Relaxed point defects in TaTeS3Cu3 (R3m)

Each is one defect in a periodic cell, named by the atoms that it adds and removes. Nearby atoms may have rearranged, and its site needn't be the most stable one. Unless it was free, the lattice is the bulk crystal's, which may come from another functional.

Ni in place of one Cu atom (Cu17NiS18Ta6Te6, charge +1, atomic moments summing to 1.8 μB), loosely relaxed in r2SCAN:
48
Lattice="0 9.3216 3.1239 8.0727 -4.6608 3.1239 4.0364 6.9912 -9.3717" pbc="T T T"
Ta 4.036 6.99 -9.347
Te 4.071 6.999 -6.718
Ta 8.043 9.332 -6.177
Cu 6.104 3.523 -4.7
Cu 10.053 3.518 -4.687
Cu 8.1 6.948 -4.684
Cu 6.004 10.51 -4.683
Cu 4.048 13.934 -4.694
S 8.082 2.493 -3.89
S 9.955 5.738 -3.888
S 6.212 5.751 -3.912
S 4.034 9.485 -3.89
S 5.915 12.729 -3.897
Te 4.041 2.333 -3.586
Te 8.063 9.318 -3.54
Ta 8.072 4.66 -3.101
Ta 4.037 11.652 -3.099
Cu 8.113 2.301 -1.57
Cu 2.023 5.891 -1.57
Cu 6.002 5.862 -1.591
Cu 10.135 5.854 -1.569
Cu 4.04 9.278 -1.574
S 1.85 1.108 -0.797
S 6.23 1.064 -0.812
S 9.961 1.082 -0.772
S 4 4.84 -0.795
S 2.163 8.1 -0.772
S 5.903 8.073 -0.773
S 10.244 8.083 -0.779
Te 8.061 4.672 -0.457
Ta 8.103 -0.018 -0.002
Ta 4.026 6.998 0.019
Ni 5.908 1.235 1.436
Cu 2.081 1.211 1.516
Cu 4.035 4.588 1.517
Cu 6.109 8.134 1.547
Cu 1.969 8.189 1.547
Cu 10.065 8.181 1.538
Cu 8.021 -2.371 1.554
S 4.072 0.183 2.362
S 2.162 3.42 2.356
S 5.91 3.359 2.358
S 8.094 7.141 2.355
Te 7.971 0.054 2.631
Te 4.038 6.959 2.653
Cu 6.1 3.492 4.69
S 8.083 2.494 5.485
S 6.188 5.722 5.478

Ni in place of one Cu atom (Cu17NiS18Ta6Te6, atomic moments summing to 0.9 μB), loosely relaxed in r2SCAN:
48
Lattice="0 9.3216 3.1239 8.0727 -4.6608 3.1239 4.0364 6.9912 -9.3717" pbc="T T T"
Ta 4.039 6.991 -9.367
Te 4.057 6.989 -6.719
Ta 8.068 9.322 -6.235
Cu 6.099 3.522 -4.707
Cu 10.053 3.516 -4.706
Cu 8.097 6.944 -4.71
Cu 6.009 10.514 -4.709
Cu 4.04 13.934 -4.714
S 8.077 2.498 -3.899
S 9.952 5.734 -3.903
S 6.209 5.754 -3.913
S 4.036 9.489 -3.9
S 5.909 12.732 -3.908
Te 4.029 2.335 -3.581
Te 8.081 9.33 -3.595
Ta 8.072 4.662 -3.109
Ta 4.034 11.655 -3.109
Cu 10.045 -1.134 -1.585
Cu 8.067 2.289 -1.576
Cu 2.037 5.863 -1.575
Cu 6.003 5.864 -1.592
Cu 10.134 5.853 -1.579
Cu 4.022 9.278 -1.581
S 1.87 1.088 -0.799
S 9.941 1.088 -0.776
S 4.018 4.835 -0.786
S 2.149 8.084 -0.779
S 5.892 8.086 -0.779
S 10.24 8.082 -0.783
S 6.192 1.129 -0.743
Te 8.062 4.674 -0.467
Ta 8.06 0.003 0.012
Ta 4.021 6.996 0.013
Cu 8.057 -2.375 1.532
Cu 2.087 1.177 1.521
Ni 5.978 1.193 1.523
Cu 4.032 4.608 1.531
Cu 1.975 8.186 1.54
Cu 6.068 8.21 1.544
S 4.104 0.168 2.341
S 2.157 3.403 2.335
S 5.897 3.373 2.288
S 8.057 7.168 2.329
Te 8.015 0 2.665
Te 4.024 6.986 2.663
Cu 6.115 3.516 4.634
S 8.08 2.496 5.461
S 6.2 5.736 5.457

Ni in place of one Cu atom (Cu17NiS18Ta6Te6, charge +2, atomic moments summing to 2.6 μB), loosely relaxed in r2SCAN:
48
Lattice="0 9.3216 3.1239 8.0727 -4.6608 3.1239 4.0364 6.9912 -9.3717" pbc="T T T"
Ta 4.041 6.99 -9.349
Te 4.068 6.999 -6.706
Ta 8.046 9.333 -6.179
Cu 6.107 3.532 -4.707
Cu 10.057 3.508 -4.685
Cu 8.099 6.937 -4.693
Cu 6.005 10.513 -4.684
Cu 4.046 13.935 -4.696
S 8.081 2.497 -3.895
S 9.956 5.724 -3.897
S 6.209 5.751 -3.904
S 4.037 9.494 -3.896
S 5.911 12.725 -3.902
Te 4.035 2.339 -3.57
Te 8.057 9.319 -3.563
Ta 8.073 4.66 -3.102
Ta 4.037 11.655 -3.1
Cu 10.069 -1.142 -1.58
Cu 8.094 2.295 -1.572
Cu 2.018 5.901 -1.577
Cu 6.004 5.858 -1.585
Cu 10.137 5.862 -1.577
Cu 4.04 9.276 -1.578
S 1.851 1.104 -0.8
S 6.214 1.07 -0.78
S 9.951 1.082 -0.779
S 3.999 4.846 -0.806
S 2.164 8.107 -0.762
S 5.903 8.068 -0.777
S 10.242 8.084 -0.769
Te 8.054 4.678 -0.446
Ta 8.096 -0.015 -0.003
Ta 4.026 6.996 0.018
Cu 8.018 -2.379 1.545
Cu 2.088 1.214 1.513
Ni 5.93 1.226 1.462
Cu 4.032 4.578 1.504
Cu 6.106 8.144 1.545
Cu 1.98 8.187 1.553
S 4.086 0.194 2.349
S 5.905 3.347 2.344
S 8.092 7.15 2.35
S 2.162 3.418 2.357
S 0.026 7.157 2.359
Te 7.966 0.054 2.661
Te 4.033 6.952 2.666
Cu 6.118 3.49 4.677
S 6.189 5.718 5.481

Ni in place of one Cu atom (Cu35NiS36Ta12Te12, charge -1), loosely relaxed in r2SCAN:
96
Lattice="0 -4.6608 12.4957 -12.1091 6.9912 0 -12.1091 -6.9912 0" pbc="T T T"
Ta -12.101 -6.983 0.024
Ta -8.069 0.001 0.023
Ta -16.201 0.041 0.056
Cu -9.996 -5.847 1.54
Cu -8.005 -2.394 1.542
Cu -6.014 1.203 1.548
Cu -12.115 4.61 1.547
Cu -14.158 -5.794 1.554
Cu -16.147 -2.343 1.57
Ni -18.227 1.207 1.552
Cu -14.119 1.18 1.574
Cu -10.135 1.181 1.552
S -14.27 -3.568 2.345
S -9.905 -3.6 2.316
S -6.131 -3.636 2.293
S -20.098 0.147 2.292
S -12.122 0.17 2.348
S -4.034 0.183 2.347
S -10.24 3.406 2.346
S -18.018 -3.569 2.352
S -13.988 3.411 2.355
Te -12.085 -6.988 2.663
Te -16.224 0.048 2.685
Te -8.062 -0.012 2.663
Ta -8.008 -4.69 3.107
Ta -16.142 -4.643 3.142
Ta -12.116 2.33 3.145
Cu -10.111 -3.48 4.644
Cu -5.987 -3.453 4.621
Cu -20.179 -0.074 4.618
Cu -18.206 -3.468 4.671
Cu -14.071 -3.475 4.663
Cu -12.102 -0.056 4.665
Cu -4.034 -0.041 4.667
Cu -14.167 3.525 4.674
Cu -10.049 3.518 4.666
S -12.095 -4.493 5.464
S -18.31 -1.254 5.469
S -13.973 -1.257 5.47
S -10.224 -1.257 5.464
S -22.056 -1.249 5.461
S -5.907 -1.244 5.462
S -2.161 -1.244 5.473
S -16.14 2.511 5.476
S -8.074 2.504 5.474
Te -16.138 -4.653 5.784
Te -8.041 -4.673 5.754
Te -12.106 2.327 5.787
Ta -20.184 -2.32 6.268
Ta -12.095 -2.333 6.264
Ta -4.038 -2.321 6.27
Cu -14.09 -8.118 7.795
Cu -10.14 -8.124 7.787
Cu -20.187 -4.704 7.793
Cu -12.113 -4.716 7.785
Cu -4.028 -4.705 7.794
Cu -18.121 -1.134 7.788
Cu -14.172 -1.149 7.791
Cu -10.039 -1.144 7.787
Cu -6.097 -1.12 7.785
S -12.116 -9.141 8.599
S -18.312 -5.892 8.601
S -13.991 -5.9 8.606
S -10.241 -5.909 8.601
S -5.903 -5.906 8.593
S -16.156 -2.161 8.6
S -8.065 -2.154 8.599
S -14.266 1.077 8.596
S -9.948 1.079 8.591
Te -20.182 -2.323 8.909
Te -12.104 -2.335 8.906
Te -4.04 -2.319 8.911
Ta -12.118 -6.978 9.403
Ta -16.142 0.002 9.395
Ta -8.069 0.01 9.396
Cu -12.103 -9.369 10.919
Cu -14.198 -5.78 10.932
Cu -10.045 -5.809 10.922
Cu -6.093 -5.787 10.912
Cu -18.149 -5.739 10.923
Cu -16.208 -2.383 10.922
Cu -8.079 -2.372 10.922
Cu -14.089 1.197 10.921
Cu -10.139 1.19 10.912
S -16.182 -6.798 11.736
S -8.06 -6.817 11.717
S -22.338 -3.585 11.714
S -14.304 -3.554 11.738
S -9.948 -3.585 11.724
S -6.201 -3.57 11.722
S -1.869 -3.574 11.726
S -12.115 0.174 11.723
S -18.085 -3.536 11.8
Te -12.118 -6.983 12.039
Te -16.153 0.006 12.036
Te -8.079 0.012 12.037
